Relaxed structures from a DFT study of interstitial F at the metastable form of the coincidence interface of tetragonal MoSi2(110) with O-terminated α-quartz SiO2(0001)

They can include metastable forms and reference structures, such as a clean host or a free molecule. Learned potentials proposed many of the starting structures, and made any amorphous part.

A periodic cell (FMo27Si54), relaxed in r2SCAN:
82
Lattice="9.6053 0 0 0 9.6053 0 4.8027 4.8027 11.7272" pbc="T T T"
Si 1.771 1.692 0.345
Si 7.923 7.844 0.347
Si 1.733 7.888 0.33
Si 4.846 1.566 0.372
Si 7.886 1.735 0.371
Si 1.635 4.773 0.372
Si 4.839 4.78 0.359
Si 8.054 4.774 0.372
Si 4.847 7.985 0.372
F 9.484 9.723 0.77
Si 9.645 3.13 1.708
Si 3.266 3.197 1.717
Si 6.411 3.209 1.73
Si 3.258 6.362 1.707
Si 6.422 6.353 1.718
Si 9.647 6.406 1.704
Si 3.215 9.579 1.704
Si 6.49 9.58 1.708
Si 9.671 9.557 2.322
Mo 1.67 1.597 3.038
Mo 4.844 1.575 2.99
Mo 1.645 4.774 2.99
Mo 4.841 4.779 2.991
Mo 8.045 4.776 2.99
Mo 8.022 7.95 3.04
Mo 1.668 7.952 3.023
Mo 4.846 7.975 2.99
Mo 8.014 1.606 3.057
Si 3.255 3.185 4.291
Si 6.436 3.184 4.294
Si 9.649 3.199 4.298
Si 3.257 6.363 4.29
Si 6.435 6.365 4.291
Si 9.649 6.351 4.295
Si 3.269 9.576 4.295
Si 6.421 9.577 4.299
Si 9.631 9.594 4.532
Si 4.846 4.774 5.61
Si 8.047 4.775 5.614
Si 11.252 4.774 5.614
Si 4.846 7.974 5.614
Si 8.029 7.955 5.636
Si 11.268 7.958 5.633
Si 4.845 11.179 5.614
Si 8.025 11.201 5.64
Si 11.271 11.197 5.636
Mo 3.237 3.165 6.882
Mo 6.457 3.164 6.879
Mo 9.652 3.177 6.911
Mo 3.239 6.381 6.887
Mo 6.455 6.383 6.882
Mo 9.652 6.373 6.909
Mo 3.247 9.575 6.909
Mo 6.444 9.575 6.911
Mo 9.65 9.576 6.937
Si 4.848 4.773 8.115
Si 8.051 4.774 8.18
Si 11.254 4.774 8.183
Si 4.847 7.972 8.183
Si 8.043 7.97 8.19
Si 11.256 7.969 8.19
Si 4.847 11.176 8.18
Si 8.044 11.182 8.19
Si 11.256 11.183 8.19
Si 6.446 6.361 9.483
Si 9.65 6.38 9.515
Si 12.861 6.365 9.501
Si 6.451 9.577 9.516
Si 9.643 9.582 9.514
Si 12.845 9.576 9.515
Si 6.446 12.781 9.472
Si 9.649 12.774 9.516
Si 12.865 12.78 9.485
Mo 4.881 4.744 10.542
Mo 8.055 4.779 10.818
Mo 11.274 4.779 10.815
Mo 4.841 7.954 10.816
Mo 8.06 7.992 10.796
Mo 11.227 7.998 10.792
Mo 4.841 11.173 10.818
Mo 8.055 11.17 10.798
Mo 11.232 11.165 10.795

A periodic cell (FMo27Si54), relaxed in r2SCAN:
82
Lattice="9.6053 0 0 0 9.6053 0 4.8027 4.8027 11.7272" pbc="T T T"
Mo 6.396 -0.001 0
Mo 9.599 9.605 0.024
Si 1.554 1.702 1.224
Si 4.832 1.737 1.22
Si 1.554 7.902 1.224
Si 4.832 7.869 1.22
Si 7.983 1.631 1.27
Si 1.597 4.802 1.276
Si 4.793 4.802 1.278
Si 7.993 4.802 1.273
Si 7.983 7.974 1.27
Si 3.805 9.605 2.4
Si 3.189 3.198 2.613
Si 6.405 3.22 2.623
Si 9.582 3.232 2.618
Si 3.189 6.407 2.613
Si 6.405 6.385 2.623
Si 9.582 6.373 2.617
Si 6.447 9.605 2.622
Si 9.414 9.605 2.602
F 2.222 9.604 2.964
Mo 4.81 1.63 3.92
Mo 7.968 1.613 3.908
Mo 4.803 4.802 3.907
Mo 7.989 4.802 3.912
Mo 11.197 4.802 3.895
Mo 4.809 7.975 3.921
Mo 7.968 7.992 3.907
Mo 11.16 1.758 3.957
Mo 11.161 7.846 3.958
Si 3.19 3.227 5.21
Si 6.402 3.223 5.21
Si 9.578 3.215 5.218
Si 3.19 6.378 5.21
Si 6.402 6.382 5.21
Si 9.578 6.389 5.218
Si 6.399 9.605 5.211
Si 9.648 9.605 5.158
Si 3.221 9.605 5.273
Si 4.793 4.802 6.535
Si 7.995 4.802 6.539
Si 11.195 4.802 6.541
Si 4.799 7.989 6.539
Si 8 8.005 6.526
Si 11.19 7.987 6.52
Si 4.8 11.22 6.539
Si 8 11.205 6.526
Si 11.19 11.222 6.52
Mo 9.59 3.208 7.822
Mo 12.804 3.21 7.825
Mo 6.396 6.403 7.821
Mo 9.59 6.397 7.822
Mo 12.804 6.394 7.825
Mo 6.396 9.605 7.81
Mo 9.599 9.605 7.809
Mo 12.8 9.605 7.81
Mo 6.396 12.807 7.821
Si 4.794 4.802 9.114
Si 7.997 4.802 9.103
Si 11.198 4.802 9.104
Si 4.792 8.002 9.096
Si 8 8.009 9.092
Si 11.197 8 9.089
Si 4.791 11.208 9.096
Si 8.001 11.201 9.092
Si 11.197 11.21 9.089
Si 6.402 6.396 10.428
Si 9.599 6.4 10.415
Si 12.799 6.397 10.429
Si 6.387 9.605 10.412
Si 9.6 9.605 10.405
Si 12.799 9.605 10.408
Si 6.402 12.813 10.428
Si 9.599 12.81 10.415
Si 12.799 12.813 10.429
Mo 8.026 4.802 11.712
Mo 8.005 8.026 11.698
Mo 11.208 8.019 11.705
Mo 14.388 8.017 11.704
Mo 8.005 11.184 11.698
Mo 11.208 11.19 11.705
Mo 14.388 11.193 11.704

A periodic cell (FMo27Si54), relaxed in r2SCAN:
82
Lattice="9.6053 0 0 0 9.6053 0 4.8027 4.8027 11.7272" pbc="T T T"
Mo 3.363 3.247 0.048
Mo 9.45 3.247 0.048
Mo 6.406 6.416 0.002
Mo 3.233 9.596 0.011
Mo 9.578 9.596 0.01
Si 1.603 4.758 1.248
Si 4.83 1.61 1.3
Si 7.981 1.611 1.299
Si 4.819 4.828 1.308
Si 7.993 4.828 1.308
Si 1.603 8.007 1.301
Si 4.826 8.004 1.3
Si 7.985 8.004 1.3
Si 1.603 1.579 1.362
Si 3.221 3.216 2.61
Si 6.406 3.211 2.631
Si 9.592 3.216 2.61
Si 3.203 6.406 2.616
Si 6.406 6.411 2.629
Si 9.609 6.406 2.616
Si 3.219 9.607 2.629
Si 6.406 9.612 2.625
Si 9.593 9.606 2.629
Mo 1.603 1.606 3.9
Mo 1.603 4.807 3.899
Mo 4.811 4.815 3.912
Mo 8.001 4.815 3.912
Mo 1.603 8.01 3.9
Mo 4.805 8.01 3.91
Mo 8.006 8.01 3.91
Mo 4.814 11.207 3.915
Mo 7.998 11.207 3.915
Si 3.208 3.208 5.179
Si 6.406 3.208 5.194
Si 9.603 3.208 5.179
Si 3.199 6.405 5.182
Si 6.406 6.409 5.193
Si 9.612 6.405 5.182
Si 3.206 9.614 5.186
Si 6.406 9.611 5.204
Si 9.605 9.614 5.186
Si 4.808 4.807 6.505
Si 8.004 4.807 6.505
Si 11.209 4.806 6.495
Si 4.812 8.004 6.517
Si 8 8.003 6.517
Si 11.209 8.019 6.502
Si 4.811 11.212 6.519
Si 8.001 11.212 6.519
Si 11.208 11.212 6.498
Mo 6.406 3.207 7.817
Mo 9.623 3.197 7.795
Mo 12.794 3.197 7.795
Mo 6.406 6.379 7.802
Mo 9.629 6.4 7.788
Mo 12.788 6.4 7.788
Mo 3.191 9.622 7.794
Mo 6.406 9.609 7.84
Mo 9.62 9.622 7.794
Si 4.669 4.77 9.037
Si 8.142 4.77 9.037
Si 4.705 8.049 9.041
Si 8.108 8.049 9.041
Si 11.208 4.811 9.095
Si 11.209 8.006 9.093
Si 4.775 11.225 9.087
Si 8.037 11.225 9.087
Si 11.208 11.215 9.09
Si 6.405 5.796 10.217
Si 9.604 6.414 10.43
Si 12.813 6.414 10.43
Si 9.637 9.626 10.435
Si 12.779 9.626 10.434
Si 6.405 9.793 10.42
Si 6.406 12.762 10.439
Si 9.626 12.803 10.44
Si 12.791 12.803 10.44
F 6.407 7.379 10.78
Mo 11.208 8.012 11.712
Mo 8.019 11.24 11.725
Mo 14.398 11.24 11.725
Mo 11.208 14.405 11.724

A periodic cell (FMo27Si54), relaxed in r2SCAN:
82
Lattice="9.6053 0 0 0 9.6053 0 4.8027 4.8027 11.7272" pbc="T T T"
Si 1.587 1.614 1.287
Si 4.777 1.596 1.281
Si 7.977 1.611 1.268
Si 1.582 4.799 1.266
Si 4.782 4.799 1.268
Si 7.983 4.799 1.272
Si 1.587 7.984 1.287
Si 4.777 8.001 1.281
Si 7.977 7.986 1.268
Si 9.556 9.601 2.534
Si 3.199 3.212 2.588
Si 6.375 3.219 2.597
Si 9.587 3.223 2.597
Si 3.199 6.385 2.588
Si 6.375 6.378 2.596
Si 9.587 6.374 2.597
Si 3.129 9.601 2.649
Si 6.378 9.601 2.595
Mo 1.617 1.755 3.848
Mo 1.618 7.842 3.849
Mo 4.809 1.609 3.899
Mo 7.967 1.625 3.886
Mo 4.788 4.798 3.895
Mo 7.973 4.798 3.899
Mo 11.186 4.798 3.911
Mo 4.809 7.988 3.899
Mo 7.967 7.971 3.886
F 10.554 9.602 4.844
Si 3.195 3.227 5.189
Si 6.372 3.216 5.184
Si 9.588 3.194 5.193
Si 3.194 6.369 5.189
Si 6.372 6.381 5.184
Si 9.588 6.403 5.194
Si 3.362 9.601 5.205
Si 6.33 9.601 5.185
Si 8.972 9.601 5.407
Si 4.783 4.798 6.533
Si 7.984 4.798 6.529
Si 11.18 4.799 6.531
Si 4.794 7.97 6.537
Si 4.793 11.232 6.537
Si 7.944 7.865 6.587
Si 11.223 7.899 6.583
Si 7.944 11.337 6.587
Si 11.223 11.303 6.583
Mo 6.371 3.213 7.829
Mo 9.574 3.219 7.836
Mo 12.796 3.21 7.83
Mo 6.371 6.384 7.829
Mo 9.574 6.378 7.836
Mo 12.796 6.386 7.83
Mo 6.381 9.601 7.807
Mo 9.553 9.601 7.822
Mo 12.783 9.601 7.784
Si 4.78 4.799 9.126
Si 7.98 4.798 9.128
Si 11.193 4.799 9.122
Si 4.78 8.006 9.105
Si 7.981 8.004 9.119
Si 11.177 8.007 9.106
Si 4.781 11.196 9.105
Si 7.981 11.199 9.118
Si 11.177 11.195 9.107
Si 6.382 6.404 10.444
Si 9.579 6.395 10.442
Si 12.788 6.402 10.438
Si 6.381 9.601 10.43
Si 9.583 9.601 10.431
Si 12.785 9.601 10.42
Si 6.382 12.798 10.444
Si 9.579 12.808 10.442
Si 12.788 12.8 10.438
Mo 7.989 8.007 11.712
Mo 11.184 8.001 11.713
Mo 14.381 8.009 11.709
Mo 7.989 11.196 11.712
Mo 11.184 11.202 11.713
Mo 14.381 11.193 11.709
Mo 7.981 14.404 11.725
Mo 11.184 14.404 11.724
Mo 14.385 14.404 11.724

A periodic cell (FMo27Si54), relaxed in r2SCAN:
82
Lattice="9.6053 0 0 0 9.6053 0 4.8027 4.8027 11.7272" pbc="T T T"
Mo 3.045 0.054 0.047
Mo 6.563 0.053 0.048
Mo 0.001 3.224 0.001
Mo 3.174 6.404 0.01
Mo 6.434 6.405 0.011
Si 4.804 1.566 1.247
Si 1.588 1.636 1.308
Si 8.02 1.636 1.308
Si 1.581 4.812 1.3
Si 4.804 4.815 1.301
Si 8.027 4.812 1.3
Si 1.577 8.024 1.299
Si 8.031 8.024 1.3
Si 4.804 7.993 1.362
Si 3.204 3.214 2.615
Si 6.404 3.214 2.616
Si 9.607 3.219 2.628
Si 3.189 6.414 2.628
Si 6.419 6.414 2.628
Si 9.607 6.42 2.625
Si 3.187 9.629 2.61
Si 6.422 9.629 2.61
Si 9.607 9.624 2.631
Mo 4.804 1.615 3.898
Mo 8.012 1.623 3.912
Mo 11.201 1.623 3.912
Mo 1.602 4.818 3.91
Mo 4.804 4.818 3.9
Mo 8.006 4.817 3.91
Mo 4.804 8.019 3.9
Mo 8.015 8.015 3.914
Mo 11.199 8.015 3.914
Si 3.208 3.213 5.181
Si 6.4 3.213 5.181
Si 9.607 3.217 5.193
Si 3.201 6.422 5.186
Si 6.407 6.422 5.186
Si 9.607 6.419 5.203
Si 3.199 9.621 5.179
Si 6.409 9.621 5.179
Si 9.607 9.62 5.194
Si 4.804 4.826 6.501
Si 8.012 4.811 6.517
Si 11.201 4.811 6.517
Si 4.804 8.02 6.498
Si 8.012 8.02 6.519
Si 11.202 8.02 6.519
Si 4.804 11.219 6.495
Si 8.009 11.22 6.505
Si 11.204 11.22 6.505
Mo 3.224 3.208 7.788
Mo 6.383 3.208 7.788
Mo 3.216 6.43 7.793
Mo 6.392 6.43 7.794
Mo 9.607 6.417 7.841
Mo 3.219 9.611 7.795
Mo 6.389 9.611 7.794
Mo 9.607 9.62 7.816
Mo 9.607 12.792 7.802
Si 7.904 4.857 9.041
Si 11.309 4.857 9.041
Si 7.87 11.184 9.037
Si 11.343 11.183 9.037
Si 4.804 4.814 9.093
Si 4.804 8.023 9.09
Si 7.975 8.033 9.087
Si 11.238 8.033 9.087
Si 4.804 11.224 9.095
Si 9.606 12.212 10.217
Si 6.375 6.434 10.434
Si 12.838 6.434 10.434
Si 9.606 6.603 10.419
Si 6.386 9.612 10.44
Si 9.607 9.57 10.439
Si 12.827 9.612 10.44
Si 6.409 12.827 10.43
Si 12.805 12.827 10.43
F 9.607 13.795 10.78
Mo 4.804 4.82 11.712
Mo 7.994 8.048 11.725
Mo 11.22 8.048 11.724
Mo 4.804 11.213 11.724

A periodic cell (FMo27Si54), relaxed in r2SCAN:
82
Lattice="9.6053 0 0 0 9.6053 0 4.8027 4.8027 11.7272" pbc="T T T"
Mo 6.401 0.015 0.008
F 1.598 0.647 0.941
Si 4.796 1.613 1.291
Si 8.006 1.613 1.29
Si 4.819 4.829 1.281
Si 7.984 4.829 1.28
Si 1.598 4.871 1.282
Si 1.599 7.839 1.302
Si 4.831 8.006 1.286
Si 7.972 8.006 1.286
Si 1.599 2.23 1.504
Si 6.401 3.217 2.626
Si 3.229 6.407 2.633
Si 6.401 6.418 2.63
Si 9.573 6.408 2.634
Si 6.401 9.626 2.627
Si 3.335 3.257 2.684
Si 9.468 3.257 2.684
Si 3.3 9.584 2.679
Si 9.502 9.584 2.679
Mo 4.822 1.627 3.933
Mo 7.981 1.627 3.933
Mo 11.204 1.648 3.919
Mo 1.599 4.82 3.904
Mo 4.816 4.83 3.926
Mo 7.987 4.83 3.926
Mo 1.599 8.023 3.88
Mo 4.813 8.01 3.927
Mo 7.989 8.01 3.927
Si 3.196 3.22 5.216
Si 6.401 3.221 5.225
Si 9.606 3.22 5.215
Si 3.193 6.421 5.202
Si 6.401 6.421 5.223
Si 9.609 6.42 5.202
Si 3.193 9.629 5.203
Si 6.401 9.614 5.219
Si 9.61 9.629 5.203
Si 4.796 4.819 6.542
Si 8.007 4.819 6.541
Si 11.204 4.82 6.527
Si 4.798 8.019 6.535
Si 8.005 8.018 6.535
Si 11.204 8.021 6.517
Si 4.805 11.227 6.539
Si 7.997 11.227 6.539
Si 11.204 11.223 6.527
Mo 6.401 3.22 7.822
Mo 9.609 3.212 7.809
Mo 12.799 3.212 7.809
Mo 6.401 6.421 7.821
Mo 9.612 6.425 7.806
Mo 12.796 6.425 7.806
Mo 3.199 9.623 7.81
Mo 6.401 9.623 7.821
Mo 9.603 9.623 7.81
Si 4.784 4.811 9.111
Si 8.018 4.811 9.111
Si 11.204 4.816 9.09
Si 4.786 8.026 9.092
Si 8.016 8.026 9.092
Si 11.204 8.02 9.096
Si 4.801 11.226 9.105
Si 8.001 11.227 9.105
Si 11.204 11.222 9.092
Si 6.402 6.448 10.359
Si 9.629 6.416 10.421
Si 12.78 6.417 10.421
Si 6.402 9.626 10.42
Si 9.624 9.629 10.421
Si 12.784 9.629 10.421
Si 9.617 12.805 10.412
Si 12.791 12.805 10.413
Si 6.402 12.875 10.473
Mo 8.16 4.78 11.673
Mo 14.247 4.781 11.673
Mo 8.031 8.037 11.71
Mo 11.204 8.03 11.724
Mo 14.377 8.036 11.71
Mo 8.014 11.195 11.723
Mo 11.204 11.216 11.719
Mo 14.393 11.195 11.723

A periodic cell (FMo27Si54), relaxed in r2SCAN:
82
Lattice="9.6053 0 0 0 9.6053 0 4.8027 4.8027 11.7272" pbc="T T T"
Mo 3.221 0.017 0.009
Mo 6.381 0.033 0.022
Mo 3.2 3.206 0.014
Mo 6.387 3.206 0.009
Mo 3.222 6.395 0.01
Mo 6.381 6.379 0.022
Mo 0.03 0.163 0.06
Mo 0.031 6.249 0.06
Si 1.611 1.619 1.32
Si 4.788 1.626 1.312
Si 8 1.631 1.312
Si 1.612 4.793 1.32
Si 4.788 4.786 1.312
Si 8 4.781 1.311
Si 1.542 8.008 1.259
Si 4.791 8.009 1.313
Si 7.968 8.009 1.374
Si 3.195 3.206 2.641
Si 6.397 3.206 2.637
Si 9.6 3.206 2.643
Si 3.19 6.409 2.628
Si 6.391 6.393 2.641
Si 9.606 6.392 2.622
Si 3.19 9.609 2.628
Si 6.391 9.624 2.641
Si 9.606 9.626 2.622
Mo 4.794 1.605 3.922
Mo 7.992 1.614 3.927
Mo 11.205 1.611 3.924
Mo 4.794 4.806 3.922
Mo 7.992 4.798 3.927
Mo 11.205 4.801 3.924
Mo 4.794 8.009 3.912
Mo 7.995 8.009 3.912
Mo 11.196 8.009 3.91
Si 3.193 3.206 5.205
Si 6.395 3.206 5.215
Si 9.597 3.206 5.206
Si 3.189 6.412 5.193
Si 6.398 6.406 5.198
Si 9.597 6.404 5.191
Si 3.189 9.605 5.194
Si 6.398 9.612 5.198
Si 9.597 9.614 5.191
Si 4.788 4.8 6.529
Si 7.996 4.801 6.531
Si 11.196 4.804 6.517
Si 4.803 8.009 6.514
Si 7.997 8.008 6.51
Si 11.196 8.009 6.507
Si 4.788 11.217 6.529
Si 7.996 11.216 6.531
Si 11.196 11.213 6.518
Mo 9.597 3.206 7.829
Mo 12.769 3.206 7.814
Mo 6.407 6.42 7.806
Mo 9.587 6.423 7.807
Mo 12.79 6.429 7.8
Mo 6.407 9.597 7.806
Mo 9.587 9.594 7.806
Mo 12.79 9.588 7.8
Mo 6.394 12.811 7.853
Si 11.16 4.942 9.049
Si 11.16 11.075 9.049
Si 8.009 4.838 9.099
Si 4.832 4.909 9.053
Si 4.79 8.009 9.105
Si 7.999 8.009 9.102
Si 11.2 8.009 9.107
Si 4.832 11.109 9.053
Si 8.009 11.18 9.099
Si 12.189 12.811 10.229
Si 6.41 6.437 10.447
Si 12.804 6.404 10.442
Si 6.41 9.579 10.447
Si 12.804 9.613 10.442
Si 6.58 12.81 10.43
Si 9.588 6.426 10.452
Si 9.588 9.591 10.452
Si 9.547 12.811 10.451
F 13.772 12.811 10.793
Mo 14.401 8.009 11.725

A periodic cell (FMo27Si54), relaxed in r2SCAN:
82
Lattice="9.6053 0 0 0 9.6053 0 4.8027 4.8027 11.7272" pbc="T T T"
Mo 9.611 3.197 0.032
Mo 0.006 9.6 0.008
Si 1.708 4.758 1.232
Si 7.909 4.758 1.232
Si 1.742 8.036 1.228
Si 7.875 8.036 1.228
Si 1.637 1.582 1.278
Si 4.808 1.592 1.282
Si 7.98 1.582 1.278
Si 4.808 4.801 1.284
Si 4.809 7.996 1.286
Si 9.612 7.008 2.408
Si 9.612 3.012 2.61
Si 3.238 3.18 2.626
Si 6.38 3.18 2.626
Si 3.204 6.392 2.621
Si 6.413 6.392 2.621
Si 3.226 9.608 2.631
Si 6.391 9.608 2.632
Si 9.611 9.65 2.63
F 9.611 5.426 2.971
Mo 4.808 4.795 3.904
Mo 1.636 8.013 3.929
Mo 4.809 8.007 3.916
Mo 7.982 8.013 3.929
Mo 1.619 11.172 3.916
Mo 4.808 11.193 3.92
Mo 7.998 11.172 3.916
Mo 1.765 4.757 3.966
Mo 7.852 4.758 3.966
Si 3.222 3.177 5.227
Si 6.395 3.177 5.227
Si 9.612 3.246 5.166
Si 3.233 6.394 5.218
Si 6.384 6.394 5.218
Si 3.228 9.606 5.219
Si 6.388 9.606 5.218
Si 9.611 9.603 5.219
Si 9.611 6.425 5.281
Si 4.809 4.793 6.549
Si 7.994 4.787 6.528
Si 11.228 4.788 6.528
Si 4.809 7.997 6.543
Si 7.996 8.003 6.547
Si 11.226 8.003 6.547
Si 4.809 11.198 6.547
Si 8.011 11.203 6.534
Si 11.211 11.203 6.534
Mo 3.217 6.402 7.833
Mo 6.4 6.402 7.833
Mo 9.611 6.398 7.818
Mo 3.208 9.599 7.829
Mo 6.409 9.599 7.829
Mo 9.611 9.599 7.818
Mo 3.214 12.794 7.83
Mo 6.403 12.794 7.83
Mo 9.611 12.803 7.817
Si 4.809 4.797 9.113
Si 8.006 4.796 9.098
Si 11.216 4.796 9.098
Si 4.808 7.998 9.122
Si 8.008 7.996 9.105
Si 11.214 7.995 9.105
Si 4.809 11.201 9.112
Si 8.015 11.204 9.1
Si 11.207 11.204 9.1
Si 6.404 6.397 10.438
Si 9.611 6.397 10.417
Si 12.819 6.397 10.438
Si 6.403 9.605 10.436
Si 9.611 9.59 10.42
Si 12.82 9.605 10.436
Si 6.406 12.803 10.424
Si 9.611 12.803 10.414
Si 12.816 12.802 10.424
Mo 8.026 4.807 11.713
Mo 11.197 4.807 11.713
Mo 8.023 7.987 11.712
Mo 11.199 7.987 11.712
Mo 4.809 11.23 11.72
Mo 8.032 11.209 11.706
Mo 11.191 11.209 11.706

A periodic cell (FMo27Si54), relaxed in r2SCAN:
82
Lattice="9.6053 0 0 0 9.6053 0 4.8027 4.8027 11.7272" pbc="T T T"
Mo 3.205 9.6 0.001
F 8.007 0.627 0.933
Si 1.6 1.592 1.283
Si 4.809 1.592 1.283
Si 1.623 4.808 1.273
Si 4.787 4.808 1.273
Si 8.007 4.85 1.274
Si 8.008 7.817 1.294
Si 1.634 7.986 1.279
Si 4.776 7.986 1.279
Si 8.008 2.209 1.496
Si 3.205 3.196 2.618
Si 3.205 6.397 2.623
Si 6.376 6.387 2.626
Si 9.639 6.387 2.626
Si 3.205 9.606 2.62
Si 6.271 3.236 2.676
Si 9.744 3.236 2.677
Si 6.305 9.563 2.672
Si 9.71 9.563 2.672
Mo 8.008 1.627 3.911
Mo 1.619 4.809 3.919
Mo 4.79 4.809 3.918
Mo 8.007 4.799 3.896
Mo 1.617 7.989 3.919
Mo 4.793 7.989 3.92
Mo 8.007 8.003 3.873
Mo 1.625 11.211 3.925
Mo 4.784 11.212 3.926
Si 3.205 3.2 5.218
Si 6.41 3.2 5.208
Si 9.605 3.2 5.208
Si 3.205 6.4 5.215
Si 6.412 6.4 5.194
Si 9.602 6.4 5.194
Si 3.205 9.593 5.212
Si 6.413 9.608 5.196
Si 9.602 9.608 5.196
Si 4.81 4.798 6.534
Si 8.007 4.799 6.519
Si 11.205 4.798 6.534
Si 4.808 7.998 6.527
Si 8.008 8 6.51
Si 11.207 7.998 6.527
Si 4.801 11.206 6.532
Si 8.008 11.203 6.52
Si 11.214 11.206 6.532
Mo 3.205 3.199 7.814
Mo 3.205 6.401 7.813
Mo 6.416 6.404 7.799
Mo 9.599 6.404 7.799
Mo 3.205 9.602 7.814
Mo 6.407 9.602 7.803
Mo 9.608 9.602 7.803
Mo 6.413 12.796 7.801
Mo 9.602 12.796 7.801
Si 4.822 4.79 9.103
Si 8.007 4.795 9.082
Si 11.192 4.79 9.103
Si 4.82 8.005 9.085
Si 8.007 7.999 9.088
Si 11.195 8.005 9.085
Si 4.805 11.206 9.098
Si 8.007 11.201 9.085
Si 11.21 11.205 9.098
Si 6.432 6.396 10.414
Si 9.583 6.396 10.413
Si 12.81 6.426 10.351
Si 6.428 9.608 10.413
Si 9.587 9.608 10.413
Si 12.81 9.604 10.412
Si 6.421 12.784 10.405
Si 9.594 12.784 10.405
Si 12.81 12.853 10.466
Mo 4.835 8.015 11.703
Mo 8.008 8.009 11.716
Mo 11.18 8.015 11.702
Mo 4.818 11.174 11.716
Mo 8.007 11.195 11.712
Mo 11.197 11.174 11.716
Mo 4.964 14.365 11.666
Mo 11.051 14.365 11.665

A periodic cell (FMo27Si54), relaxed in r2SCAN:
82
Lattice="9.6053 0 0 0 9.6053 0 4.8027 4.8027 11.7272" pbc="T T T"
Mo 6.401 3.217 0.027
Mo 6.401 6.421 0.003
Si 4.699 1.657 1.227
Si 8.103 1.657 1.227
Si 4.665 7.985 1.224
Si 8.137 7.984 1.224
Si 1.598 1.615 1.28
Si 1.598 4.824 1.277
Si 4.77 4.834 1.274
Si 8.032 4.833 1.274
Si 1.598 8.024 1.282
Si 6.401 9.013 2.404
Si 3.169 3.235 2.621
Si 9.632 3.235 2.621
Si 6.4 3.403 2.606
Si 3.181 6.412 2.627
Si 6.401 6.37 2.625
Si 9.621 6.412 2.627
Si 3.203 9.628 2.617
Si 9.599 9.628 2.617
F 6.401 10.596 2.967
Mo 1.598 1.621 3.899
Mo 4.788 4.849 3.911
Mo 8.014 4.849 3.911
Mo 11.203 4.828 3.915
Mo 4.771 8.007 3.924
Mo 8.03 8.008 3.924
Mo 11.203 8.014 3.911
Mo 4.642 1.658 3.962
Mo 8.16 1.657 3.962
Si 3.185 3.239 5.222
Si 6.401 3.169 5.161
Si 9.616 3.239 5.222
Si 3.178 6.415 5.214
Si 6.4 6.418 5.215
Si 9.624 6.415 5.214
Si 3.174 9.627 5.213
Si 9.627 9.627 5.213
Si 6.401 9.597 5.276
Si 4.801 4.817 6.529
Si 8.001 4.817 6.529
Si 11.204 4.822 6.542
Si 4.786 8.017 6.542
Si 8.016 8.018 6.542
Si 11.204 8.024 6.539
Si 4.783 11.233 6.524
Si 8.019 11.233 6.524
Si 11.204 11.228 6.544
Mo 6.401 3.218 7.813
Mo 9.609 3.227 7.825
Mo 12.798 3.227 7.825
Mo 6.401 6.421 7.813
Mo 9.603 6.421 7.824
Mo 12.804 6.421 7.824
Mo 6.401 9.623 7.813
Mo 9.612 9.619 7.828
Mo 12.795 9.619 7.828
Si 4.804 4.816 9.095
Si 7.997 4.817 9.095
Si 11.203 4.82 9.107
Si 4.797 8.025 9.1
Si 8.004 8.025 9.1
Si 11.203 8.022 9.117
Si 4.795 11.225 9.093
Si 8.006 11.225 9.093
Si 11.203 11.224 9.108
Si 6.401 6.43 10.415
Si 9.609 6.415 10.431
Si 12.798 6.415 10.431
Si 6.401 9.623 10.412
Si 9.609 9.623 10.433
Si 12.798 9.623 10.433
Si 6.401 12.823 10.409
Si 9.606 12.823 10.419
Si 12.801 12.823 10.419
Mo 4.821 4.811 11.702
Mo 7.98 4.811 11.702
Mo 4.813 8.034 11.707
Mo 7.988 8.034 11.707
Mo 4.815 11.214 11.708
Mo 7.986 11.214 11.708
Mo 11.203 14.396 11.715

A periodic cell (FMo27Si54), relaxed in r2SCAN:
82
Lattice="9.6053 0 0 0 9.6053 0 4.8027 4.8027 11.7272" pbc="T T T"
Mo 3.22 3.208 0.007
Mo 6.403 3.209 0.007
Mo 3.211 6.406 0.003
Mo 6.412 6.406 0.003
Mo 3.217 9.601 0.004
Mo 6.406 9.601 0.004
Si 1.614 1.603 1.272
Si 4.812 1.603 1.286
Si 8.009 1.603 1.271
Si 1.612 4.802 1.278
Si 4.811 4.805 1.296
Si 8.011 4.802 1.278
Si 1.605 8.011 1.274
Si 4.812 8.007 1.286
Si 8.018 8.011 1.274
Si 3.217 3.204 2.612
Si 6.406 3.204 2.612
Si 9.614 3.204 2.591
Si 3.217 6.413 2.61
Si 6.406 6.412 2.61
Si 9.614 6.397 2.594
Si 3.214 9.609 2.598
Si 6.41 9.609 2.598
Si 9.614 9.61 2.588
Mo 1.594 1.614 3.887
Mo 4.812 1.604 3.909
Mo 8.029 1.614 3.887
Mo 1.597 4.794 3.886
Mo 4.811 4.807 3.933
Mo 8.026 4.794 3.886
Mo 4.811 8.037 3.894
Mo 8.035 8.016 3.88
Mo 11.193 8.016 3.88
Si 3.109 6.368 5.133
Si 6.514 6.368 5.133
Si 3.075 9.646 5.129
Si 6.548 9.646 5.129
Si 3.18 3.191 5.18
Si 6.442 3.191 5.18
Si 9.614 3.202 5.183
Si 9.614 6.41 5.186
Si 9.614 9.606 5.187
Si 4.812 8.619 6.31
Si 4.812 4.622 6.512
Si 8.043 4.79 6.527
Si 11.186 4.79 6.527
Si 8.01 8.001 6.523
Si 11.219 8.002 6.523
Si 8.032 11.218 6.533
Si 11.197 11.218 6.533
Si 4.812 11.259 6.531
F 4.812 7.036 6.871
Mo 9.614 6.404 7.805
Mo 6.442 9.623 7.83
Mo 9.615 9.616 7.817
Mo 12.787 9.622 7.83
Mo 6.425 12.781 7.817
Mo 9.614 12.802 7.821
Mo 12.804 12.781 7.817
Mo 6.57 6.367 7.867
Mo 12.659 6.367 7.867
Si 8.027 4.786 9.128
Si 11.202 4.786 9.128
Si 4.812 4.856 9.067
Si 8.039 8.003 9.119
Si 11.19 8.003 9.119
Si 4.812 11.212 9.12
Si 8.035 11.215 9.12
Si 11.194 11.215 9.12
Si 4.811 8.034 9.182
Si 6.429 6.397 10.429
Si 12.8 6.397 10.43
Si 6.427 9.612 10.448
Si 9.614 9.606 10.445
Si 12.802 9.612 10.448
Si 6.412 12.812 10.436
Si 9.614 12.808 10.448
Si 12.817 12.812 10.435
Si 9.614 6.402 10.45
Mo 4.811 4.807 11.718
Mo 4.812 8.008 11.719
Mo 4.812 11.209 11.72
